Relaxed structures from a DFT study of these cases:
- an O vacancy with added NH near the interface of amorphous Al2O3 on amorphous InGaZnO4
- an O vacancy near the interface of amorphous Al2O3 on amorphous InGaZnO4

They can include metastable forms and reference structures, such as a clean host or a free molecule. Learned potentials proposed many of the starting structures, and made any amorphous part.

A periodic cell (Al52Ga20HIn20NO157Zn20), relaxed in r2SCAN:
271
Lattice="11 0 0 0 11 0 0 0 25.6374" pbc="T T T"
O 7.582 9.477 0.223
O 0.289 9.915 0.246
Ga 8.31 3.748 0.314
In 2.582 3.947 0.496
Zn 6.954 0.247 0.69
Zn 3.563 0.539 0.688
O 5.72 7.188 0.675
Ga 5.703 5.297 1.075
O 8.975 5.328 1.093
In 3.586 7.509 1.085
O 1.397 7.716 1.139
In 9.418 9.085 1.058
O 5.854 3.222 1.179
In 10.954 6.141 1.171
O 3.849 5.38 1.323
O 3.089 2.204 1.646
O 9.093 2.663 1.613
Zn 10.998 2.892 1.649
O 3.351 9.811 1.599
O 0.413 0.967 1.748
Zn 1.474 9.638 1.849
O 0.934 4.476 2.188
O 5.83 0.29 2.355
O 9.65 7.538 2.542
O 8.796 10.599 2.464
Ga 5.804 2.119 2.584
O 6.398 5.548 2.867
Zn 8.45 5.809 2.95
Ga 10.369 0.299 3.092
O 4.288 7.692 3.096
Ga 2.839 2.027 3.441
Zn 8.862 2.874 3.514
O 0.403 9.726 3.501
In 4.272 9.874 3.497
O 1.062 6.718 3.732
O 7.164 2.098 3.838
O 4.593 2.682 3.9
Zn 4.972 4.697 3.96
Ga 1.332 4.871 3.984
Ga 10.739 7.979 3.982
In 7.377 10.926 4.138
O 2.911 0.363 4.159
O 9.36 4.556 4.252
Zn 2.887 7.114 4.311
In 6.038 7.323 4.279
O 1.616 3 4.359
O 6.034 9.385 4.45
O 10.1 1.463 4.491
O 3.196 5.172 4.584
O 7.921 6.894 5.017
Zn 1.605 10.197 5.038
O 2.959 8.843 5.142
Ga 5.706 2.434 5.513
O 6.155 4.248 5.527
O 8.761 10.067 5.484
Zn 0.131 2.936 5.669
O 10.644 8.128 5.783
O 6.553 0.891 5.946
O 0.843 4.904 5.915
In 8.299 4.986 5.965
O 5.005 6.832 6.078
In 2.784 4.068 6.419
In 9.761 0.545 6.499
O 4.142 2.367 6.623
In 8.652 8.245 6.607
Zn 0.275 6.534 6.744
O 0.817 10.755 6.724
O 9.723 2.63 7.029
In 3.873 8.3 6.958
Zn 2.73 0.933 7.12
O 1.499 2.53 7.188
Zn 5.657 5.388 7.278
O 4.117 10.403 7.335
O 9.394 6.296 7.391
O 1.729 7.676 7.609
In 6.328 10.828 7.683
O 7.429 4.398 7.772
O 7.005 8.818 7.784
Ga 0.787 9.287 7.871
O 8.415 0.413 8.146
O 4.001 4.54 8.088
In 8.073 2.544 8.528
Ga 4.4 2.695 8.585
O 10.087 9.035 8.59
O 6.061 1.873 8.681
In 0.219 3.051 8.794
Zn 8.499 5.506 9.014
O 3.301 1.163 9.135
O 5.916 6.152 9.114
O 4.164 8.322 9.072
O 1.913 9.753 9.338
Ga 3.85 10.213 9.255
O 10.926 1.107 9.507
Zn 2.187 7.624 9.594
O 9.421 3.812 9.651
In 6.293 8.15 9.658
O 5.684 10.387 9.811
O 1.655 3.915 10.001
In 9.336 10.932 10.001
Zn 1.608 0.498 10.117
Ga 4.59 5.317 10.071
Ga 9.954 7.897 10.108
O 8.285 7.071 10.189
O 4.49 3.442 10.383
O 0.444 6.915 10.383
Zn 6.108 1.241 10.596
O 8.057 1.513 10.586
O 3.138 6.382 10.725
Ga 2.827 2.999 11.163
O 9.743 9.361 11.277
In 1.184 5.334 11.625
O 2.16 1.384 11.688
In 9.194 2.852 11.728
O 5.445 5.948 11.774
O 3.378 9.367 11.795
Zn 7.518 6.272 11.92
Ga 4.213 7.494 11.917
O 5.882 8.479 11.947
O 5.222 1.215 12.274
O 10.972 3.663 12.281
O 8.162 4.561 12.384
Zn 5.006 10.314 12.426
O 2.802 4.173 12.572
O 10.127 1.055 12.733
Ga 0.938 1.235 13.04
Zn 4.527 4.732 13.029
Ga 9.774 8.914 13.076
O 8.291 7.728 13.165
Ga 2.291 9.084 13.307
O 0.521 8.266 13.416
O 3.26 7.344 13.461
Ga 5.917 2.118 13.701
O 7.792 2.184 13.686
O 0.588 5.613 13.674
Ga 6.683 8.384 13.767
O 1.54 10.726 13.902
Al 7.794 4.074 14.041
N 5.834 3.929 14.128
Al 0.084 3.981 14.073
O 6.281 10.147 14.057
O 1.059 2.499 14.338
O 9.47 9.936 14.552
In 9.262 1.055 14.725
Al 0.587 6.998 14.68
H 3.062 3.189 14.758
O 9.462 3.743 14.845
O 7.534 5.56 15.079
O 3.125 9.21 15.09
O 5.706 7.517 15.16
Al 3.67 7.471 15.293
O 5.35 1.392 15.386
Al 5.745 5.317 15.436
O 4.017 5.678 15.388
O 10.144 7.247 15.648
Al 1.949 10.405 15.644
O 3.139 3.331 15.72
Al 6.223 10.872 15.66
O 1.932 6.839 15.765
O 0.738 4.238 16.049
Al 9.779 8.992 16.032
Al 1.245 2.434 16.13
Al 2.413 5.112 16.06
O 7.847 0.33 16.218
Al 8.559 6.524 16.177
O 2.213 0.987 16.302
O 8.116 8.313 16.332
Al 4.726 2.706 16.425
O 0.437 9.671 16.367
O 10.486 1.862 16.452
Al 9.731 3.542 16.688
O 5.527 9.711 16.771
O 5.703 4.118 16.855
Al 6.431 8.112 16.909
O 8.025 2.855 17.245
O 8.998 5.138 17.235
O 4.011 7.65 17.305
O 6.844 6.367 17.411
Al 7.261 4.446 17.626
O 2.724 10.152 17.68
Al 7.892 1.181 17.771
O 2.53 5.177 17.83
Al 4.194 9.306 17.842
O 4.273 1.938 17.92
O 1.532 2.566 18.045
Al 2.627 1.032 18.14
Al 0.972 9.569 18.076
Al 2.76 6.856 18.314
O 10.328 3.491 18.505
O 6.473 0.545 18.628
Al 1.165 4.295 18.646
O 1.396 7.936 18.557
O 10.205 9.091 18.595
Al 10.882 1.784 18.706
O 6.715 8.496 18.708
O 0.872 0.2 18.84
O 9.314 0.824 18.767
O 0.144 5.733 18.922
Al 9.467 5.037 19.223
Al 7.245 6.823 19.176
Al 10.724 7.432 19.291
O 7.505 4.724 19.369
O 8.978 6.839 19.371
Al 5.114 1.519 19.471
O 4.543 9.351 19.633
Al 9.479 10.302 19.664
Al 6.378 9.968 19.772
O 3.335 0.887 19.883
O 3.475 6.721 19.934
O 1.913 4.218 20.338
O 5.971 6.389 20.354
O 0.463 1.913 20.471
O 5.987 2.799 20.458
O 7.986 10.17 20.503
Al 0.983 0.189 20.735
Al 4.853 7.759 20.729
Al 6.185 4.624 20.78
O 5.569 0.352 20.872
O 2.076 9.755 20.864
Al 3.767 10.475 20.947
O 9.798 4.693 20.956
O 0.128 7.479 21.02
Al 2.97 5.465 21.056
O 10.439 10.387 21.099
Al 1.326 2.998 21.491
O 6.199 8.775 21.463
O 4.398 4.576 21.644
Al 6.601 1.654 21.819
Al 0.073 5.779 21.821
Al 1.681 8.165 21.785
O 3.624 8.219 22.01
Al 7.591 9.61 22.133
O 1.844 6.265 22.156
O 8.272 2.333 22.252
O 7.203 4.851 22.309
Al 8.882 4.185 22.392
O 1.013 0.464 22.549
O 2.717 2.446 22.505
O 0.47 3.975 22.651
O 3.88 10.922 22.765
Al 4.161 3.372 22.922
Al 10.613 10.239 22.884
O 6.991 0.097 23.007
O 9.063 9.074 22.992
O 5.624 2.395 23.135
O 9.804 5.936 23.101
Al 2.486 0.848 23.318
O 0.775 8.855 23.285
O 5.037 6.426 23.638
Al 4.157 7.896 23.639
Al 6.593 5.751 23.715
Al 9.29 7.46 23.768
Al 5.36 10.819 23.75
Al 8.712 1.718 23.875
O 10.007 0.529 24.197
O 9.325 3.536 24.205
O 7.592 7.158 24.201
Al 0.11 3.938 24.338
O 5.369 9.114 24.256
O 4.072 3.475 24.691
O 2.84 8.043 24.773
O 2.16 0.536 24.979
Al 5.724 2.639 25.027
Al 1.055 8.394 25.021
O 6.708 4.6 25.103
O 5.207 0.805 25.236
O 7.514 1.948 25.187
O 1.004 5.154 25.223
O 10.274 7.666 25.237
Al 6.568 8.214 25.207
O 0.595 2.58 25.354
Al 0.453 0.746 25.512

A periodic cell (Al52Ga20HIn20NO157Zn20), relaxed in r2SCAN:
271
Lattice="11 0 0 0 11 0 0 0 25.6374" pbc="T T T"
O 7.583 9.482 0.224
O 0.288 9.918 0.244
Ga 8.305 3.758 0.321
In 2.576 3.95 0.499
Zn 6.957 0.255 0.688
Zn 3.561 0.542 0.689
O 5.715 7.187 0.664
Ga 5.698 5.3 1.083
O 8.972 5.334 1.105
In 3.584 7.513 1.082
O 1.397 7.72 1.137
In 9.42 9.089 1.055
O 5.854 3.229 1.18
In 10.954 6.144 1.178
O 3.844 5.387 1.317
O 3.09 2.205 1.646
O 9.092 2.666 1.611
Zn 10.995 2.893 1.647
O 3.353 9.81 1.594
O 0.414 0.97 1.745
Zn 1.476 9.643 1.846
O 0.937 4.472 2.183
O 5.83 0.287 2.351
O 9.65 7.545 2.539
O 8.801 10.603 2.458
Ga 5.805 2.118 2.58
O 6.396 5.549 2.87
Zn 8.451 5.815 2.968
Ga 10.374 0.3 3.092
O 4.299 7.692 3.09
Ga 2.845 2.024 3.441
Zn 8.862 2.875 3.514
O 0.406 9.726 3.497
In 4.278 9.873 3.492
O 1.056 6.711 3.709
O 7.169 2.09 3.825
O 4.598 2.679 3.896
Zn 4.986 4.692 3.979
Ga 1.336 4.867 3.979
Ga 10.742 7.979 3.976
In 7.383 10.919 4.128
O 2.911 0.356 4.153
O 9.365 4.549 4.261
Zn 2.88 7.11 4.278
In 6.038 7.317 4.289
O 1.623 2.999 4.358
O 10.105 1.463 4.489
O 6.037 9.381 4.451
O 3.202 5.177 4.571
O 7.933 6.883 4.998
Zn 1.608 10.189 5.037
O 2.958 8.83 5.124
Ga 5.711 2.421 5.511
O 6.171 4.229 5.534
O 8.77 10.059 5.476
Zn 0.125 2.944 5.664
O 10.653 8.118 5.775
O 6.577 0.885 5.934
O 0.849 4.904 5.905
In 8.29 4.979 5.97
O 5.039 6.816 6.103
In 2.788 4.052 6.4
In 9.767 0.541 6.492
O 4.141 2.338 6.597
In 8.666 8.233 6.592
Zn 0.283 6.529 6.746
O 0.822 10.746 6.722
In 3.87 8.283 6.935
O 9.717 2.627 7.024
Zn 2.737 0.927 7.098
O 1.494 2.519 7.174
Zn 5.649 5.38 7.34
O 4.132 10.39 7.297
O 9.4 6.293 7.392
O 1.734 7.68 7.605
In 6.347 10.809 7.657
O 7.429 4.415 7.792
O 7.021 8.796 7.769
Ga 0.801 9.292 7.888
O 8.427 0.405 8.143
O 3.996 4.514 8.051
In 8.081 2.545 8.519
O 6.067 1.87 8.645
Ga 4.402 2.704 8.569
O 10.099 9.04 8.604
In 0.235 3.038 8.793
Zn 8.527 5.502 9.03
O 4.18 8.317 9.042
O 3.322 1.153 9.109
O 5.917 6.115 9.208
Ga 3.864 10.21 9.208
O 1.938 9.758 9.341
O 10.951 1.096 9.511
O 9.436 3.801 9.648
Zn 2.225 7.608 9.578
In 6.298 8.137 9.637
O 5.699 10.365 9.78
O 1.678 3.898 9.992
In 9.359 10.924 9.997
Zn 1.647 0.516 10.118
Ga 9.962 7.894 10.115
O 8.292 7.067 10.208
Ga 4.654 5.294 10.251
O 4.518 3.423 10.382
O 0.457 6.91 10.354
Zn 6.118 1.225 10.535
O 8.065 1.502 10.576
O 3.175 6.407 10.739
Ga 2.862 3.026 11.194
O 9.745 9.353 11.288
In 1.165 5.321 11.581
O 2.195 1.402 11.695
In 9.198 2.824 11.732
O 3.379 9.351 11.799
O 5.434 5.943 11.922
Zn 7.502 6.276 11.947
Ga 4.221 7.502 11.942
O 5.899 8.487 11.963
O 5.241 1.164 12.208
O 10.976 3.634 12.261
O 8.171 4.558 12.372
Zn 5.006 10.293 12.38
O 2.798 4.265 12.527
O 10.14 1.022 12.73
Ga 0.95 1.265 13.029
Ga 9.801 8.935 13.09
O 8.308 7.742 13.208
Ga 2.301 9.12 13.311
Zn 4.364 4.895 13.354
O 0.558 8.283 13.4
O 3.285 7.36 13.497
Ga 5.96 1.998 13.638
O 0.55 5.617 13.618
O 7.835 2.161 13.721
Ga 6.704 8.441 13.763
O 1.553 10.755 13.905
N 5.864 3.842 13.952
Al 7.8 4.083 14.025
Al 0.081 3.987 14.051
O 6.263 10.192 14.073
O 0.999 2.499 14.345
Al 0.656 6.984 14.625
O 9.495 9.925 14.589
In 9.33 1.055 14.77
O 9.454 3.813 14.838
H 5.697 3.754 14.947
O 7.483 5.589 15.06
O 3.126 9.238 15.105
O 5.762 7.626 15.236
Al 3.643 7.514 15.322
O 5.343 1.453 15.387
O 4.135 5.719 15.366
O 10.228 7.247 15.604
Al 1.959 10.447 15.645
O 1.977 6.778 15.726
Al 6.201 10.931 15.676
Al 5.834 5.772 15.844
O 3.08 3.401 15.856
Al 8.678 6.493 16.046
Al 1.415 2.521 16.093
O 0.68 4.269 16.084
Al 2.475 5.059 16.087
Al 9.848 8.981 16.059
O 7.846 0.304 16.228
O 2.265 1 16.328
O 8.214 8.242 16.381
O 0.479 9.681 16.38
O 10.54 1.874 16.471
Al 4.567 2.715 16.459
Al 9.829 3.577 16.661
O 5.734 4.099 16.759
O 5.546 9.759 16.811
Al 6.543 8.241 16.951
O 8.074 2.812 17.23
O 8.937 5.151 17.201
O 3.96 7.673 17.299
O 6.639 6.402 17.391
Al 7.282 4.329 17.611
O 2.739 10.165 17.725
Al 7.905 1.156 17.777
O 2.527 5.222 17.862
Al 4.201 9.314 17.858
O 4.287 1.919 17.974
O 1.542 2.584 18.075
Al 0.992 9.587 18.094
Al 2.623 1.043 18.178
Al 2.743 6.884 18.346
O 10.319 3.517 18.499
Al 1.159 4.314 18.641
O 1.377 7.948 18.569
O 10.196 9.103 18.579
O 6.493 0.543 18.661
Al 10.886 1.798 18.653
O 6.764 8.512 18.731
O 0.876 0.215 18.841
O 9.326 0.821 18.767
O 0.121 5.752 18.899
Al 9.46 5.047 19.216
Al 7.21 6.792 19.159
O 7.465 4.738 19.328
O 8.946 6.834 19.344
Al 10.698 7.443 19.285
Al 5.121 1.507 19.505
O 4.564 9.347 19.646
Al 9.483 10.311 19.671
Al 6.391 9.976 19.806
O 3.325 0.885 19.929
O 3.469 6.747 19.959
O 1.882 4.251 20.351
O 5.959 6.392 20.361
O 0.448 1.925 20.46
O 5.995 2.801 20.473
O 7.999 10.188 20.531
Al 0.984 0.209 20.731
Al 6.163 4.625 20.791
Al 4.856 7.767 20.754
O 5.573 0.35 20.898
O 9.775 4.708 20.949
O 2.061 9.753 20.858
O 0.109 7.478 21.015
Al 3.755 10.456 20.971
Al 2.957 5.479 21.066
O 10.45 10.384 21.099
Al 1.306 3.007 21.485
O 6.213 8.778 21.476
O 4.386 4.576 21.64
Al 6.608 1.659 21.835
Al 0.063 5.783 21.818
Al 1.664 8.175 21.782
O 3.625 8.262 22.016
O 1.836 6.287 22.165
Al 7.598 9.619 22.154
O 8.274 2.342 22.263
O 7.196 4.857 22.307
Al 8.879 4.196 22.398
O 1.012 0.476 22.547
O 2.7 2.466 22.511
O 0.446 3.985 22.646
O 3.873 10.934 22.778
Al 4.152 3.377 22.925
Al 10.617 10.249 22.884
O 6.993 0.105 23.026
O 9.069 9.082 23.006
O 5.619 2.403 23.139
O 9.793 5.941 23.098
Al 2.48 0.865 23.321
O 0.773 8.862 23.285
O 5.033 6.441 23.607
Al 4.154 7.913 23.642
Al 6.587 5.761 23.715
Al 9.288 7.465 23.771
Al 5.356 10.831 23.758
Al 8.715 1.728 23.885
O 10.009 0.538 24.2
O 9.321 3.547 24.215
O 7.588 7.167 24.2
Al 0.106 3.946 24.34
O 5.367 9.124 24.264
O 4.067 3.483 24.693
O 2.836 8.047 24.772
O 2.158 0.543 24.98
Al 5.721 2.649 25.03
Al 1.053 8.396 25.02
O 6.702 4.609 25.102
O 5.205 0.816 25.242
O 7.511 1.956 25.191
O 1 5.161 25.222
O 10.274 7.666 25.238
Al 6.568 8.222 25.21
O 0.595 2.586 25.351
Al 0.452 0.751 25.513

A periodic cell (Al52Ga20HIn20NO157Zn20, charge +1, net moment 1 μB), relaxed in r2SCAN:
271
Lattice="11 0 0 0 11 0 0 0 25.6374" pbc="T T T"
O 7.587 9.481 0.23
O 0.299 9.918 0.235
Ga 8.313 3.754 0.309
In 2.587 3.952 0.491
O 5.708 7.18 0.641
Zn 6.985 0.261 0.705
Zn 3.578 0.546 0.695
In 9.429 9.098 1.042
Ga 5.705 5.299 1.066
O 8.974 5.333 1.09
In 3.589 7.512 1.087
O 1.407 7.723 1.148
O 5.867 3.241 1.172
In 10.957 6.148 1.178
O 3.852 5.382 1.332
O 9.107 2.667 1.604
Zn 0.008 2.903 1.641
O 3.348 9.828 1.616
O 0.428 0.977 1.74
O 3.11 2.213 1.651
Zn 1.472 9.653 1.842
O 0.938 4.486 2.185
O 5.826 0.298 2.365
O 8.78 10.632 2.428
O 9.641 7.558 2.531
Ga 5.78 2.134 2.567
O 6.397 5.572 2.855
Zn 8.446 5.831 2.938
Ga 10.354 0.323 3.061
O 4.295 7.711 3.091
Ga 2.839 2.04 3.442
Zn 8.846 2.905 3.491
O 0.384 9.748 3.487
In 4.258 9.897 3.509
O 1.035 6.728 3.722
O 7.151 2.125 3.812
O 4.589 2.709 3.89
Zn 4.965 4.722 3.938
Ga 1.329 4.888 3.978
Ga 10.724 8.001 3.968
In 7.355 10.942 4.098
O 2.91 0.394 4.209
O 9.367 4.57 4.249
Zn 2.86 7.133 4.259
In 6.031 7.34 4.27
O 1.623 3.025 4.352
O 10.096 1.486 4.464
O 6.009 9.409 4.489
O 3.195 5.208 4.574
O 7.929 6.915 4.966
Zn 1.572 10.212 5.027
O 2.927 8.853 5.11
O 8.748 10.069 5.427
Ga 5.733 2.466 5.48
O 6.165 4.28 5.502
Zn 0.125 2.96 5.633
O 10.645 8.153 5.772
O 6.617 0.943 5.933
O 0.846 4.92 5.918
In 8.269 5.014 5.932
O 5.054 6.856 6.105
In 9.745 0.555 6.426
In 2.792 4.08 6.396
In 8.644 8.252 6.542
O 4.171 2.38 6.59
Zn 0.271 6.555 6.725
O 0.786 10.771 6.717
In 3.864 8.317 6.901
Zn 2.77 0.962 7.024
O 9.74 2.633 7.016
O 1.51 2.513 7.136
Zn 5.641 5.407 7.322
O 4.136 10.431 7.254
O 9.377 6.333 7.372
O 1.727 7.717 7.595
In 6.351 10.833 7.622
O 7.415 4.433 7.755
O 7.044 8.832 7.766
Ga 0.797 9.323 7.878
O 8.434 0.434 8.101
O 4.004 4.547 8.05
In 8.072 2.563 8.463
O 6.072 1.89 8.647
Ga 4.411 2.733 8.553
O 10.104 9.1 8.637
In 0.229 3.048 8.727
Zn 8.486 5.546 8.986
O 4.181 8.367 9.011
O 3.318 1.189 9.101
O 5.942 6.136 9.216
Ga 3.867 10.27 9.152
O 1.946 9.81 9.331
Zn 2.262 7.661 9.543
O 9.414 3.837 9.592
In 6.297 8.168 9.61
O 10.919 1.202 9.674
O 5.695 10.385 9.751
O 1.669 3.943 9.902
In 9.361 10.906 9.922
Zn 1.647 0.557 10.121
Ga 9.955 7.931 10.123
O 8.306 7.074 10.223
Ga 4.683 5.303 10.262
O 0.482 6.993 10.33
O 4.508 3.436 10.377
Zn 6.135 1.232 10.517
O 8.084 1.482 10.57
O 3.222 6.468 10.716
Ga 2.817 3.065 11.131
O 9.745 9.386 11.313
In 1.171 5.401 11.48
In 9.248 2.86 11.577
O 2.171 1.45 11.721
O 5.465 5.938 11.938
Zn 7.495 6.251 11.93
Ga 4.242 7.566 11.914
O 3.369 9.344 11.881
O 5.919 8.504 11.953
O 10.982 3.714 12.132
O 5.355 1.113 12.223
O 2.727 4.34 12.426
O 8.108 4.482 12.385
Zn 5.041 10.279 12.398
O 10.101 1.231 12.89
Ga 0.957 1.313 13.097
Ga 9.789 8.9 13.094
O 8.308 7.69 13.215
Ga 2.247 9.166 13.333
Zn 4.128 5.281 13.362
O 0.57 8.27 13.42
O 3.42 7.226 13.518
O 0.612 5.636 13.597
Ga 5.901 1.968 13.717
N 4.841 3.518 13.806
Ga 6.712 8.414 13.783
Al 0.157 3.995 13.869
O 7.665 2.361 14.031
H 3.898 3.143 13.977
O 1.511 10.788 13.955
Al 8.076 4.099 14.078
O 6.294 10.168 14.105
O 1.161 2.645 14.331
O 9.495 9.914 14.573
Al 0.654 6.964 14.656
In 9.289 1.05 14.845
O 9.653 3.905 14.827
O 7.426 5.481 14.999
O 3.083 9.196 15.063
O 5.772 7.585 15.24
O 5.344 1.397 15.45
Al 3.661 7.5 15.367
O 4.139 5.709 15.479
O 10.194 7.212 15.586
O 1.984 6.753 15.74
Al 1.961 10.428 15.703
Al 6.223 10.892 15.716
O 3.107 3.397 15.945
Al 5.833 5.699 15.887
Al 8.629 6.464 16.049
Al 9.833 8.959 16.047
Al 1.435 2.522 16.131
Al 2.508 5.058 16.192
O 7.875 0.235 16.266
O 2.28 0.998 16.334
O 8.194 8.225 16.346
O 10.581 1.882 16.378
O 0.753 4.262 16.394
O 0.463 9.651 16.395
Al 4.619 2.704 16.49
Al 9.933 3.582 16.69
O 5.816 4.039 16.704
O 5.537 9.727 16.819
Al 6.533 8.213 16.957
O 8.137 2.739 17.21
O 8.936 5.099 17.153
O 3.973 7.676 17.319
O 6.691 6.376 17.358
Al 7.338 4.231 17.61
O 2.731 10.135 17.682
Al 7.937 1.11 17.812
O 2.619 5.23 17.946
Al 4.208 9.313 17.894
O 4.309 1.906 18.001
O 1.549 2.527 18.139
Al 0.979 9.559 18.117
Al 2.64 1.023 18.202
Al 2.781 6.893 18.405
O 10.304 3.466 18.539
Al 1.165 4.311 18.561
O 1.392 7.927 18.586
O 10.2 9.065 18.598
O 6.51 0.503 18.667
O 6.78 8.477 18.728
O 9.367 0.788 18.784
Al 10.918 1.782 18.772
O 0.893 0.179 18.879
O 0.11 5.725 18.859
Al 7.227 6.755 19.153
O 7.487 4.689 19.313
Al 9.476 5.008 19.252
O 8.955 6.792 19.344
Al 10.707 7.403 19.291
Al 5.134 1.462 19.529
O 4.585 9.319 19.659
Al 9.507 10.276 19.696
Al 6.412 9.938 19.824
O 3.356 0.818 19.937
O 3.49 6.758 20.012
O 1.86 4.259 20.34
O 5.973 6.351 20.342
O 0.461 1.885 20.529
O 6.014 2.767 20.474
O 8.019 10.166 20.542
Al 1.006 0.166 20.771
Al 6.169 4.588 20.791
Al 4.891 7.734 20.791
O 5.604 0.313 20.916
O 2.066 9.71 20.86
O 9.797 4.682 20.973
O 0.128 7.431 21.016
Al 3.767 10.389 21.011
Al 2.964 5.454 21.069
O 10.465 10.352 21.125
Al 1.329 3.015 21.487
O 6.255 8.739 21.477
O 4.395 4.543 21.626
Al 6.627 1.633 21.843
Al 0.094 5.755 21.845
Al 1.676 8.147 21.792
O 3.662 8.314 22.024
O 1.874 6.283 22.188
Al 7.621 9.604 22.171
O 8.286 2.328 22.265
O 7.203 4.843 22.3
Al 8.881 4.179 22.409
O 2.713 2.445 22.504
O 1.04 0.418 22.58
O 0.493 3.994 22.661
O 3.895 10.933 22.797
Al 4.165 3.354 22.921
Al 10.632 10.221 22.91
O 7.021 0.093 23.042
O 9.086 9.067 23.026
O 5.63 2.38 23.141
O 9.813 5.921 23.117
Al 2.5 0.857 23.335
O 0.779 8.821 23.292
O 5.045 6.45 23.552
Al 4.17 7.924 23.649
Al 6.593 5.761 23.699
Al 9.303 7.446 23.783
Al 5.378 10.836 23.776
Al 8.725 1.713 23.886
O 10.022 0.532 24.208
O 9.336 3.536 24.21
O 7.598 7.158 24.201
Al 0.116 3.957 24.346
O 5.387 9.127 24.267
O 4.079 3.481 24.686
O 2.854 8.047 24.781
O 2.176 0.553 24.996
Al 5.735 2.651 25.026
Al 1.067 8.383 25.027
O 6.704 4.606 25.084
O 7.525 1.959 25.194
O 1.012 5.171 25.227
Al 6.583 8.22 25.209
O 5.227 0.818 25.26
O 10.285 7.659 25.25
O 0.613 2.595 25.351
Al 0.466 0.757 25.508
